Relaxed structures from a DFT study of Cl at the Σ5 (001) twist grain boundary in bcc Mo

They can include metastable forms and reference structures, such as a clean host or a free molecule. Learned potentials proposed many of the starting structures, and made any amorphous part.

A periodic cell (1 Cl and 164 Mo atoms), relaxed in r2SCAN with the first 32 atoms held:
165
Lattice="9.9636 0 0 0 9.9636 0 -1.9842 1.9842 26.1971" pbc="T T T"
Mo 8.542 0.077 0
Mo 5.398 1.915 0
Mo 3.56 5.059 0
Mo 0.416 6.897 0
Mo 2.547 2.244 0.391
Mo 6.412 4.729 0.389
Mo 7.529 7.226 0.391
Mo 1.431 9.711 0.389
Mo 3.637 0.346 1.726
Mo 0.344 1.646 1.73
Mo 8.619 5.328 1.726
Mo 5.326 6.629 1.73
Mo 7.367 2.426 1.924
Mo 4.48 3.487 1.946
Mo 1.596 4.55 1.923
Mo 2.384 7.408 1.924
Mo 9.462 8.469 1.946
Mo 6.578 9.532 1.923
Mo 4.986 2.981 24.251
Mo 1.066 5.079 24.274
Mo 3.925 5.868 24.273
Mo 0.004 7.963 24.251
Mo 6.049 10.062 24.274
Mo -1.057 10.85 24.273
Mo 1.845 2.138 24.471
Mo -1.837 3.827 24.467
Mo 6.827 7.12 24.471
Mo 3.145 8.81 24.467
Mo 6.228 4.914 25.808
Mo -1.239 6.03 25.807
Mo 1.246 9.896 25.808
Mo 3.743 11.012 25.807
Mo 8.488 0.494 3.41
Mo 5.457 1.497 3.404
Mo 2.484 2.453 3.389
Mo 9.463 3.485 3.399
Mo 6.48 4.52 3.389
Mo 3.508 5.476 3.408
Mo 0.474 6.476 3.404
Mo 7.466 7.432 3.392
Mo 4.484 8.467 3.396
Mo 1.497 9.504 3.384
Mo 3.488 0.487 4.923
Mo 0.492 1.505 4.929
Mo 8.468 5.467 4.933
Mo 5.478 6.483 4.928
Mo 7.469 2.488 4.973
Mo 4.485 3.483 4.983
Mo 1.497 4.482 4.973
Mo 2.486 7.469 4.962
Mo 9.463 8.465 4.985
Mo 6.482 9.463 4.976
Mo 5.475 1.496 6.531
Mo 2.488 2.49 6.527
Mo 9.464 3.484 6.527
Mo 6.478 4.484 6.522
Mo 3.492 5.47 6.535
Mo 0.495 6.471 6.531
Mo 7.477 7.47 6.534
Mo 4.489 8.464 6.515
Mo 1.488 9.468 6.51
Mo 8.466 10.455 6.542
Mo 3.482 10.461 8.049
Mo 0.493 1.496 8.07
Mo 7.483 2.486 8.092
Mo 4.492 3.468 8.124
Mo 1.487 4.495 8.121
Mo 8.457 5.478 8.085
Mo 5.48 6.47 8.071
Mo 2.493 7.468 8.056
Mo -0.502 8.456 8.12
Mo 6.481 9.47 8.118
Mo 4.525 8.463 9.611
Mo 1.453 9.465 9.604
Mo 5.475 1.495 9.651
Mo 2.486 2.537 9.666
Mo -0.487 3.481 9.657
Mo 6.466 4.481 9.651
Mo 3.491 5.424 9.67
Mo 0.503 6.469 9.651
Mo 7.498 7.508 9.695
Mo 8.443 10.417 9.699
Mo 2.58 7.42 11.02
Mo 3.399 10.503 11.02
Mo 0.484 1.51 11.133
Mo 5.495 6.451 11.133
Mo 7.556 2.563 11.156
Mo 8.384 5.398 11.157
Mo -0.306 8.341 11.336
Mo 6.285 9.584 11.34
Mo 4.656 3.337 11.375
Mo 1.323 4.625 11.377
Mo 2.436 2.745 12.702
Mo 3.543 5.212 12.706
Mo 7.503 7.694 12.666
Cl 2.986 8.964 12.747
Mo 8.44 10.231 12.667
Mo -0.479 3.061 13.062
Mo 6.458 4.901 13.063
Mo 4.98 7.763 13.379
Mo 0.996 10.163 13.387
Mo 6.692 2.072 13.513
Mo -0.711 5.888 13.513
Mo 1.687 6.984 13.506
Mo 4.296 10.939 13.507
Mo 4.807 3.18 14.817
Mo 1.177 4.778 14.81
Mo -0.171 8.135 14.868
Mo 6.155 9.784 14.861
Mo 1.944 1.929 15.074
Mo 7.974 3.981 15.063
Mo 4.041 6.031 15.072
Mo 6.971 6.861 15.069
Mo 2.993 8.961 15.136
Mo -0.99 11.061 15.071
Mo 6.93 1.981 16.515
Mo -0.015 2.999 16.549
Mo -0.947 5.979 16.518
Mo 1.949 6.965 16.508
Mo 4.034 10.958 16.513
Mo 2.991 3.98 16.562
Mo 5.998 4.961 16.554
Mo 4.99 7.97 16.572
Mo 7.973 8.961 16.571
Mo 0.993 9.954 16.576
Mo 1.998 1.978 18.128
Mo 4.976 2.986 18.063
Mo 7.974 3.978 18.126
Mo 1.006 4.975 18.067
Mo 3.988 5.978 18.12
Mo 6.981 6.954 18.13
Mo -0.007 7.971 18.076
Mo 2.992 8.96 18.133
Mo 5.989 9.953 18.08
Mo -0.995 10.966 18.123
Mo 6.974 1.989 19.661
Mo 0.003 2.988 19.673
Mo 2.992 3.976 19.673
Mo 5.984 4.97 19.678
Mo -0.993 5.972 19.67
Mo 1.992 6.971 19.655
Mo 4.984 7.965 19.683
Mo 7.974 8.957 19.677
Mo 1.003 9.956 19.688
Mo 3.99 10.953 19.665
Mo 4.985 2.984 21.211
Mo 1.001 4.98 21.219
Mo 3.987 5.968 21.227
Mo 0.003 7.964 21.214
Mo 5.981 9.963 21.222
Mo -0.994 10.951 21.229
Mo 1.988 1.988 21.268
Mo 7.985 3.976 21.27
Mo 6.969 6.968 21.269
Mo 3.003 8.958 21.272
Mo 6.977 2.007 22.791
Mo 0.005 2.983 22.8
Mo 2.996 3.956 22.797
Mo 6.021 4.979 22.81
Mo -1.031 5.965 22.809
Mo 1.994 6.988 22.789
Mo 4.986 7.964 22.804
Mo 7.978 8.937 22.799
Mo 1.04 9.962 22.813
Mo 3.952 10.948 22.807

A periodic cell (1 Cl and 163 Mo atoms), relaxed in r2SCAN with the first 32 atoms held:
164
Lattice="9.9636 0 0 0 9.9636 0 -1.9842 1.9842 26.1971" pbc="T T T"
Mo 8.542 0.077 0
Mo 5.398 1.915 0
Mo 3.56 5.059 0
Mo 0.416 6.897 0
Mo 2.547 2.244 0.391
Mo 6.412 4.729 0.389
Mo 7.529 7.226 0.391
Mo 1.431 9.711 0.389
Mo 3.637 0.346 1.726
Mo 0.344 1.646 1.73
Mo 8.619 5.328 1.726
Mo 5.326 6.629 1.73
Mo 7.367 2.426 1.924
Mo 4.48 3.487 1.946
Mo 1.596 4.55 1.923
Mo 2.384 7.408 1.924
Mo 9.462 8.469 1.946
Mo 6.578 9.532 1.923
Mo 4.986 2.981 24.251
Mo 1.066 5.079 24.274
Mo 3.925 5.868 24.273
Mo 0.004 7.963 24.251
Mo 6.049 10.062 24.274
Mo -1.057 10.85 24.273
Mo 1.845 2.138 24.471
Mo -1.837 3.827 24.467
Mo 6.827 7.12 24.471
Mo 3.145 8.81 24.467
Mo 6.228 4.914 25.808
Mo -1.239 6.03 25.807
Mo 1.246 9.896 25.808
Mo 3.743 11.012 25.807
Mo 8.491 0.499 3.415
Mo 5.458 1.499 3.41
Mo 2.484 2.457 3.396
Mo 9.465 3.491 3.408
Mo 6.481 4.527 3.39
Mo 3.506 5.481 3.412
Mo 0.475 6.484 3.409
Mo 7.468 7.44 3.402
Mo 4.483 8.471 3.403
Mo 1.5 9.507 3.395
Mo 3.488 0.496 4.941
Mo 0.494 1.512 4.942
Mo 8.472 5.474 4.942
Mo 5.478 6.493 4.943
Mo 7.469 2.496 4.98
Mo 4.486 3.494 4.987
Mo 1.499 4.49 4.986
Mo 2.486 7.48 4.982
Mo 9.466 8.474 4.999
Mo 6.481 9.472 4.988
Mo 5.481 1.506 6.548
Mo 2.494 2.498 6.538
Mo -0.494 3.494 6.544
Mo 6.477 4.501 6.528
Mo 3.491 5.489 6.546
Mo 0.492 6.488 6.542
Mo 4.488 8.481 6.532
Mo 1.49 9.478 6.539
Mo 8.474 0.501 6.552
Mo 7.473 7.488 6.555
Mo 0.494 1.51 8.098
Mo 7.474 2.504 8.101
Mo 4.487 3.491 8.112
Mo 1.499 4.504 8.131
Mo 8.465 5.492 8.099
Mo 5.476 6.488 8.095
Mo 2.496 7.489 8.102
Mo 6.482 9.475 8.142
Mo 3.484 10.476 8.098
Mo -0.49 8.472 8.152
Mo 5.486 1.506 9.675
Mo 2.49 2.54 9.677
Mo -0.464 3.495 9.693
Mo 6.468 4.51 9.659
Mo 3.486 5.474 9.68
Mo 0.5 6.486 9.67
Mo 7.461 7.51 9.712
Mo 4.511 8.48 9.67
Mo 1.481 9.487 9.677
Mo 8.471 10.432 9.694
Mo 0.519 1.513 11.178
Mo 7.571 2.552 11.166
Mo 4.601 3.401 11.182
Mo 8.388 5.409 11.17
Mo 5.464 6.517 11.183
Mo 2.597 7.541 11.182
Mo 3.39 10.449 11.161
Mo 1.373 4.695 11.345
Mo -0.34 8.311 11.369
Mo 6.353 9.62 11.375
Mo 2.414 2.769 12.723
Mo 7.418 7.693 12.707
Mo 8.573 10.206 12.711
Mo 4.454 8.244 12.926
Mo 6.558 4.772 13.032
Mo -0.451 3.109 13.068
Mo 1.463 9.88 13.112
Cl 4.008 4.566 13.186
Mo 6.756 1.982 13.481
Mo -0.725 5.91 13.476
Mo 1.806 6.986 13.467
Mo 4.253 10.89 13.481
Mo -0.094 8.073 14.815
Mo 6.134 9.781 14.824
Mo 1.082 4.845 14.911
Mo 1.925 1.882 15.012
Mo 4.89 3.066 14.966
Mo 3.977 6.027 15.026
Mo 6.908 6.833 14.997
Mo -0.923 11.039 15.037
Mo 7.973 3.958 15.051
Mo 2.987 8.956 15.05
Mo 6.941 1.958 16.51
Mo -0.005 2.989 16.529
Mo 2.966 3.956 16.538
Mo 5.973 4.953 16.527
Mo -0.957 5.968 16.502
Mo 1.977 6.944 16.513
Mo 4.973 7.957 16.484
Mo 7.973 8.937 16.497
Mo 1.004 9.923 16.518
Mo 4.025 10.941 16.508
Mo -0.01 7.958 18.043
Mo 1.992 1.967 18.102
Mo 4.977 2.972 18.076
Mo 7.971 3.969 18.11
Mo 1.001 4.968 18.082
Mo 3.986 5.964 18.086
Mo 6.974 6.953 18.088
Mo 2.994 8.945 18.105
Mo 5.996 9.942 18.051
Mo -0.99 10.944 18.09
Mo 6.975 1.975 19.645
Mo 1.996 6.963 19.648
Mo 4.989 7.957 19.644
Mo 7.976 8.947 19.644
Mo -0.001 2.973 19.662
Mo 2.992 3.966 19.654
Mo 5.984 4.963 19.66
Mo -0.994 5.966 19.655
Mo 1.002 9.943 19.66
Mo 3.99 10.941 19.655
Mo 4.985 2.975 21.206
Mo 0.999 4.975 21.215
Mo 3.989 5.961 21.212
Mo 0.003 7.96 21.199
Mo 5.982 9.954 21.206
Mo -0.995 10.941 21.214
Mo 1.986 1.98 21.256
Mo 7.985 3.97 21.258
Mo 6.968 6.965 21.251
Mo 3.005 8.95 21.258
Mo 6.976 2.002 22.78
Mo 0.003 2.978 22.794
Mo 2.995 3.953 22.788
Mo 6.02 4.977 22.802
Mo -1.03 5.962 22.798
Mo 1.995 6.985 22.782
Mo 4.986 7.96 22.788
Mo 7.978 8.935 22.784
Mo 1.039 9.958 22.801
Mo 3.953 10.943 22.801

A periodic cell (1 Cl and 163 Mo atoms), relaxed in r2SCAN with the first 32 atoms held:
164
Lattice="9.9636 0 0 0 9.9636 0 -1.9842 1.9842 26.1971" pbc="T T T"
Mo 8.542 0.077 0
Mo 5.398 1.915 0
Mo 3.56 5.059 0
Mo 0.416 6.897 0
Mo 2.547 2.244 0.391
Mo 6.412 4.729 0.389
Mo 7.529 7.226 0.391
Mo 1.431 9.711 0.389
Mo 3.637 0.346 1.726
Mo 0.344 1.646 1.73
Mo 8.619 5.328 1.726
Mo 5.326 6.629 1.73
Mo 7.367 2.426 1.924
Mo 4.48 3.487 1.946
Mo 1.596 4.55 1.923
Mo 2.384 7.408 1.924
Mo 9.462 8.469 1.946
Mo 6.578 9.532 1.923
Mo 4.986 2.981 24.251
Mo 1.066 5.079 24.274
Mo 3.925 5.868 24.273
Mo 0.004 7.963 24.251
Mo 6.049 10.062 24.274
Mo -1.057 10.85 24.273
Mo 1.845 2.138 24.471
Mo -1.837 3.827 24.467
Mo 6.827 7.12 24.471
Mo 3.145 8.81 24.467
Mo 6.228 4.914 25.808
Mo -1.239 6.03 25.807
Mo 1.246 9.896 25.808
Mo 3.743 11.012 25.807
Mo 8.494 0.494 3.418
Mo 5.462 1.496 3.405
Mo 2.489 2.453 3.396
Mo 9.47 3.487 3.406
Mo 6.486 4.521 3.391
Mo 3.511 5.477 3.414
Mo 0.48 6.477 3.41
Mo 7.472 7.434 3.396
Mo 4.488 8.469 3.398
Mo 1.503 9.502 3.393
Mo 3.495 0.488 4.945
Mo 0.503 1.504 4.94
Mo 8.481 5.468 4.941
Mo 5.489 6.485 4.941
Mo 7.48 2.49 4.99
Mo 4.494 3.486 4.989
Mo 1.505 4.48 4.997
Mo 2.497 7.468 4.976
Mo 9.479 8.466 5.008
Mo 6.493 9.463 4.985
Mo 5.489 1.495 6.525
Mo 2.503 2.488 6.543
Mo -0.476 3.485 6.542
Mo 6.49 4.479 6.532
Mo 0.507 6.48 6.544
Mo 7.485 7.475 6.545
Mo 4.498 8.462 6.508
Mo 1.506 9.47 6.53
Mo 3.499 5.469 6.553
Mo 8.491 10.459 6.564
Mo 0.517 1.495 8.098
Mo 7.489 2.487 8.109
Mo 4.502 3.478 8.139
Mo 8.48 5.482 8.089
Mo 5.5 6.475 8.072
Mo 2.501 7.467 8.086
Mo 6.509 9.476 8.134
Mo 3.497 10.474 8.105
Mo 1.51 4.477 8.162
Mo -0.461 8.472 8.178
Mo 4.525 8.478 9.539
Mo 5.525 1.52 9.62
Mo 2.552 2.498 9.73
Mo -0.467 3.474 9.676
Mo 6.473 4.498 9.665
Mo 3.497 5.422 9.696
Mo 0.515 6.466 9.661
Mo 7.506 7.527 9.711
Mo 1.5 9.486 9.65
Mo 8.475 10.409 9.741
Mo 0.531 1.504 11.142
Mo 5.496 6.461 11.124
Mo 2.609 7.409 11.124
Mo 7.59 2.57 11.173
Mo 8.385 5.416 11.164
Mo 4.659 3.303 11.353
Mo 1.282 4.676 11.417
Mo -0.206 8.3 11.427
Mo 6.238 9.649 11.371
Cl 3.753 9.425 11.671
Mo 7.451 7.741 12.645
Mo 2.408 2.752 12.655
Mo 3.563 5.191 12.696
Mo 8.472 10.195 12.65
Mo -0.445 3.019 13.126
Mo 6.383 4.951 13.107
Mo 4.774 7.838 13.358
Mo 1.096 10.054 13.355
Mo 4.091 10.904 13.449
Mo 6.688 2.04 13.457
Mo -0.767 5.914 13.49
Mo 1.784 7.041 13.507
Mo 4.817 3.1 14.807
Mo 1.12 4.834 14.829
Mo -0.144 8.105 14.834
Mo 6.032 9.859 14.834
Mo 7.941 3.978 15.03
Mo 6.925 6.887 15.027
Mo 2.942 8.948 15.013
Mo -1.002 11.045 15.036
Mo 1.91 1.921 15.05
Mo 4.021 6.026 15.056
Mo 6.911 1.99 16.503
Mo -0.038 3.002 16.515
Mo 2.971 3.974 16.516
Mo 5.973 4.964 16.521
Mo -0.975 5.979 16.506
Mo 1.938 6.968 16.511
Mo 4.962 7.982 16.536
Mo 7.946 8.968 16.503
Mo 0.977 9.952 16.546
Mo 3.993 10.95 16.493
Mo 4.956 2.983 18.046
Mo 1.977 1.982 18.106
Mo 7.956 3.982 18.102
Mo 0.988 4.978 18.054
Mo 3.973 5.974 18.099
Mo 6.958 6.967 18.096
Mo -0.03 7.971 18.052
Mo 2.972 8.96 18.096
Mo 5.968 9.956 18.055
Mo -1.014 10.96 18.094
Mo 6.958 1.989 19.647
Mo 1.978 6.971 19.645
Mo 7.957 8.96 19.648
Mo 3.973 10.952 19.65
Mo -0.013 2.986 19.654
Mo 2.978 3.975 19.653
Mo 5.973 4.974 19.661
Mo -1.006 5.975 19.656
Mo 4.969 7.967 19.661
Mo 0.987 9.955 19.669
Mo 4.975 2.984 21.199
Mo 0.989 4.98 21.207
Mo 3.978 5.967 21.215
Mo -0.008 7.965 21.2
Mo 5.972 9.963 21.208
Mo -1.004 10.951 21.213
Mo 1.977 1.988 21.255
Mo 7.975 3.976 21.255
Mo 6.96 6.969 21.252
Mo 2.994 8.958 21.256
Mo 6.971 2.008 22.784
Mo 0 2.982 22.792
Mo 2.991 3.958 22.79
Mo 6.016 4.98 22.803
Mo -1.035 5.967 22.803
Mo 1.989 6.988 22.782
Mo 4.981 7.965 22.793
Mo 7.973 8.939 22.787
Mo 1.033 9.962 22.805
Mo 3.947 10.949 22.799

A periodic cell (1 Cl and 163 Mo atoms), relaxed in r2SCAN with the first 32 atoms held:
164
Lattice="9.9636 0 0 0 9.9636 0 -1.9842 1.9842 26.1971" pbc="T T T"
Mo 8.542 0.077 0
Mo 5.398 1.915 0
Mo 3.56 5.059 0
Mo 0.416 6.897 0
Mo 2.547 2.244 0.391
Mo 6.412 4.729 0.389
Mo 7.529 7.226 0.391
Mo 1.431 9.711 0.389
Mo 3.637 0.346 1.726
Mo 0.344 1.646 1.73
Mo 8.619 5.328 1.726
Mo 5.326 6.629 1.73
Mo 7.367 2.426 1.924
Mo 4.48 3.487 1.946
Mo 1.596 4.55 1.923
Mo 2.384 7.408 1.924
Mo 9.462 8.469 1.946
Mo 6.578 9.532 1.923
Mo 4.986 2.981 24.251
Mo 1.066 5.079 24.274
Mo 3.925 5.868 24.273
Mo 0.004 7.963 24.251
Mo 6.049 10.062 24.274
Mo -1.057 10.85 24.273
Mo 1.845 2.138 24.471
Mo -1.837 3.827 24.467
Mo 6.827 7.12 24.471
Mo 3.145 8.81 24.467
Mo 6.228 4.914 25.808
Mo -1.239 6.03 25.807
Mo 1.246 9.896 25.808
Mo 3.743 11.012 25.807
Mo 8.486 0.485 3.421
Mo 5.455 1.488 3.409
Mo 2.482 2.443 3.396
Mo 9.462 3.477 3.407
Mo 6.479 4.512 3.397
Mo 3.506 5.467 3.416
Mo 0.474 6.471 3.415
Mo 7.464 7.425 3.398
Mo 4.478 8.459 3.41
Mo 1.495 9.494 3.393
Mo 3.485 0.469 4.941
Mo 0.492 1.488 4.947
Mo 8.469 5.452 4.946
Mo 5.476 6.467 4.945
Mo 7.466 2.474 4.985
Mo 4.481 3.466 4.996
Mo 1.497 4.464 4.989
Mo 2.485 7.452 4.984
Mo 9.463 8.448 4.999
Mo 6.479 9.447 4.989
Mo 5.479 1.468 6.541
Mo 2.488 2.461 6.544
Mo 9.463 3.459 6.543
Mo 6.471 4.464 6.542
Mo 7.47 7.448 6.546
Mo 4.485 8.44 6.545
Mo 1.489 9.437 6.529
Mo 3.483 5.449 6.551
Mo 0.489 6.447 6.56
Mo 8.472 10.427 6.564
Mo 0.491 1.46 8.108
Mo 7.476 2.46 8.108
Mo 4.481 3.445 8.139
Mo 1.491 4.455 8.14
Mo 8.469 5.447 8.105
Mo 5.478 6.438 8.101
Mo 2.487 7.434 8.109
Mo 6.471 9.439 8.143
Mo 3.477 10.421 8.081
Mo -0.503 8.431 8.151
Mo 5.483 1.458 9.661
Mo 2.486 2.453 9.67
Mo -0.475 3.437 9.693
Mo 6.453 4.454 9.682
Mo 3.485 5.397 9.694
Mo 0.491 6.427 9.707
Mo 7.47 7.484 9.688
Mo 4.496 8.419 9.683
Mo 1.462 9.425 9.664
Mo 8.483 10.407 9.718
Mo 3.394 10.324 11.134
Mo 0.518 1.445 11.224
Mo 7.546 2.541 11.165
Mo 8.373 5.402 11.17
Mo 5.464 6.434 11.18
Mo 2.572 7.438 11.157
Mo 4.61 3.243 11.327
Mo 1.37 4.515 11.318
Mo -0.377 8.307 11.373
Mo 6.328 9.601 11.363
Mo 3.598 5.284 12.732
Mo 7.374 7.71 12.709
Mo 8.514 10.236 12.716
Mo 1.533 9.64 12.892
Cl 2.632 3.11 12.953
Mo -0.56 3.198 13.015
Mo 6.45 4.863 13.096
Mo 4.524 8.097 13.097
Mo 6.706 2.068 13.478
Mo -0.753 5.967 13.482
Mo 1.732 7.033 13.505
Mo 4.159 10.935 13.455
Mo -0.156 8.166 14.825
Mo 6.082 9.866 14.789
Mo 4.913 3.14 14.944
Mo -0.918 1.14 14.986
Mo 1.982 2.014 14.973
Mo 1.069 4.932 14.957
Mo 4.053 6.111 15.026
Mo 6.911 6.904 15.037
Mo 2.997 9.015 15.046
Mo 7.974 4.016 15.053
Mo 6.938 2.014 16.497
Mo 0.018 3.033 16.495
Mo 2.999 4.032 16.518
Mo 5.986 4.996 16.535
Mo -0.952 6.014 16.502
Mo 1.959 7.01 16.503
Mo 4.98 8.029 16.51
Mo 7.976 9.007 16.497
Mo 1.009 9.998 16.48
Mo 4.004 11.012 16.506
Mo -0.012 8.006 18.04
Mo 5.989 9.99 18.038
Mo 1.996 2.013 18.075
Mo 4.977 3.014 18.078
Mo 7.978 4.005 18.107
Mo 1.007 5.007 18.082
Mo 3.989 6.012 18.095
Mo 6.977 6.999 18.098
Mo 2.988 8.997 18.098
Mo -0.987 10.988 18.071
Mo 6.975 2.008 19.644
Mo 0.002 3.008 19.649
Mo 2.992 4.001 19.648
Mo -0.993 6 19.649
Mo 1.992 7.001 19.644
Mo 4.988 7.993 19.649
Mo 7.975 8.983 19.642
Mo 1 9.981 19.644
Mo 5.989 4.998 19.664
Mo 3.984 10.977 19.652
Mo 1.987 2.007 21.245
Mo 4.988 3.001 21.205
Mo 0.998 4.999 21.212
Mo 3.988 5.986 21.215
Mo 0.005 7.987 21.194
Mo 5.982 9.98 21.202
Mo -0.993 10.965 21.207
Mo 7.986 3.99 21.257
Mo 6.97 6.988 21.253
Mo 3.003 8.976 21.255
Mo 6.977 2.013 22.78
Mo 0.005 2.991 22.79
Mo 2.997 3.966 22.785
Mo 6.021 4.989 22.804
Mo -1.029 5.976 22.795
Mo 1.994 6.997 22.78
Mo 4.987 7.975 22.787
Mo 7.98 8.949 22.781
Mo 1.037 9.972 22.797
Mo 3.95 10.957 22.798

A periodic cell (1 Cl and 163 Mo atoms), relaxed in r2SCAN with the first 32 atoms held:
164
Lattice="9.9636 0 0 0 9.9636 0 -1.9842 1.9842 26.1971" pbc="T T T"
Mo 8.542 0.077 0
Mo 5.398 1.915 0
Mo 3.56 5.059 0
Mo 0.416 6.897 0
Mo 2.547 2.244 0.391
Mo 6.412 4.729 0.389
Mo 7.529 7.226 0.391
Mo 1.431 9.711 0.389
Mo 3.637 0.346 1.726
Mo 0.344 1.646 1.73
Mo 8.619 5.328 1.726
Mo 5.326 6.629 1.73
Mo 7.367 2.426 1.924
Mo 4.48 3.487 1.946
Mo 1.596 4.55 1.923
Mo 2.384 7.408 1.924
Mo 9.462 8.469 1.946
Mo 6.578 9.532 1.923
Mo 4.986 2.981 24.251
Mo 1.066 5.079 24.274
Mo 3.925 5.868 24.273
Mo 0.004 7.963 24.251
Mo 6.049 10.062 24.274
Mo -1.057 10.85 24.273
Mo 1.845 2.138 24.471
Mo -1.837 3.827 24.467
Mo 6.827 7.12 24.471
Mo 3.145 8.81 24.467
Mo 6.228 4.914 25.808
Mo -1.239 6.03 25.807
Mo 1.246 9.896 25.808
Mo 3.743 11.012 25.807
Mo 8.481 0.494 3.415
Mo 5.453 1.498 3.409
Mo 2.479 2.454 3.396
Mo 9.456 3.485 3.404
Mo 6.472 4.521 3.394
Mo 3.503 5.476 3.416
Mo 0.47 6.477 3.405
Mo 7.46 7.433 3.399
Mo 4.478 8.468 3.406
Mo 1.492 9.504 3.386
Mo 3.476 0.492 4.936
Mo 0.48 1.505 4.943
Mo 5.468 6.485 4.942
Mo 7.453 2.49 4.981
Mo 4.476 3.489 5.005
Mo 1.488 4.48 4.982
Mo 8.459 5.468 4.95
Mo 2.477 7.472 4.985
Mo 9.45 8.466 4.992
Mo 6.466 9.465 5
Mo 5.464 1.489 6.543
Mo 2.48 2.495 6.547
Mo 9.45 3.492 6.538
Mo 6.452 4.487 6.538
Mo 0.48 6.474 6.525
Mo 4.469 8.466 6.534
Mo 1.478 9.472 6.504
Mo 3.476 5.476 6.553
Mo 7.451 7.469 6.556
Mo 8.457 10.453 6.554
Mo 0.473 1.493 8.072
Mo 7.459 2.486 8.096
Mo 1.476 4.487 8.138
Mo 8.45 5.48 8.102
Mo 5.457 6.473 8.099
Mo 2.479 7.456 8.114
Mo -0.53 8.452 8.136
Mo 3.474 10.465 8.078
Mo 4.468 3.488 8.165
Mo 6.439 9.457 8.176
Mo 1.454 9.454 9.534
Mo 0.451 6.449 9.618
Mo 5.463 1.501 9.66
Mo 2.482 2.545 9.696
Mo -0.495 3.469 9.671
Mo 6.446 4.492 9.671
Mo 3.424 5.467 9.736
Mo 7.465 7.52 9.739
Mo 4.477 8.443 9.655
Mo 8.436 10.402 9.715
Mo 0.484 1.505 11.123
Mo 5.448 6.463 11.143
Mo 3.37 10.519 11.126
Mo 7.556 2.549 11.163
Mo 8.35 5.395 11.175
Mo 4.706 3.286 11.419
Mo 1.311 4.669 11.359
Mo -0.258 8.278 11.367
Mo 6.184 9.631 11.428
Cl 2.224 8.507 11.67
Mo 7.471 7.736 12.65
Mo 8.493 10.187 12.643
Mo 2.418 2.777 12.691
Mo 3.569 5.211 12.652
Mo -0.394 3.011 13.112
Mo 6.422 4.952 13.131
Mo 4.883 7.876 13.348
Mo 1.896 7.029 13.448
Mo 1.21 10.093 13.362
Mo 6.755 2.053 13.489
Mo -0.706 5.929 13.457
Mo 4.2 10.889 13.507
Mo 4.868 3.127 14.833
Mo 1.167 4.865 14.802
Mo -0.048 8.067 14.835
Mo 6.128 9.824 14.831
Mo 8.01 3.989 15.029
Mo 4.075 6.044 15.048
Mo 6.986 6.883 15.036
Mo 3.044 8.983 15.013
Mo -0.941 11.038 15.026
Mo 1.966 1.939 15.056
Mo 6.961 1.986 16.502
Mo 0.011 3.001 16.515
Mo 3.014 3.99 16.514
Mo 6.021 4.962 16.519
Mo -0.926 5.974 16.506
Mo 1.991 6.979 16.489
Mo 5.006 7.976 16.541
Mo 8.001 8.959 16.502
Mo 1.022 9.947 16.54
Mo 4.047 10.96 16.516
Mo 1.028 4.981 18.048
Mo 2.015 1.987 18.106
Mo 4.995 2.986 18.051
Mo 7.993 3.978 18.101
Mo 4.01 5.979 18.097
Mo 7.001 6.964 18.101
Mo 0.016 7.971 18.051
Mo 3.013 8.963 18.096
Mo 6.014 9.958 18.055
Mo -0.971 10.957 18.089
Mo 6.988 1.988 19.647
Mo 2.01 6.975 19.641
Mo 7.991 8.957 19.647
Mo 0.015 2.986 19.654
Mo 3.007 3.979 19.652
Mo 6.002 4.974 19.659
Mo -0.975 5.974 19.654
Mo 5.001 7.968 19.663
Mo 1.019 9.957 19.666
Mo 4.004 10.956 19.655
Mo 4.998 2.985 21.199
Mo 1.012 4.981 21.206
Mo 3.999 5.969 21.214
Mo 0.014 7.965 21.2
Mo 5.994 9.963 21.206
Mo -0.983 10.952 21.212
Mo 1.998 1.989 21.256
Mo 7.996 3.978 21.255
Mo 6.98 6.969 21.253
Mo 3.014 8.959 21.256
Mo 6.982 2.006 22.785
Mo 0.01 2.983 22.791
Mo 3.002 3.957 22.79
Mo 6.026 4.98 22.803
Mo -1.023 5.965 22.801
Mo 1.999 6.987 22.781
Mo 4.991 7.965 22.794
Mo 7.983 8.939 22.787
Mo 1.045 9.961 22.805
Mo 3.958 10.948 22.8
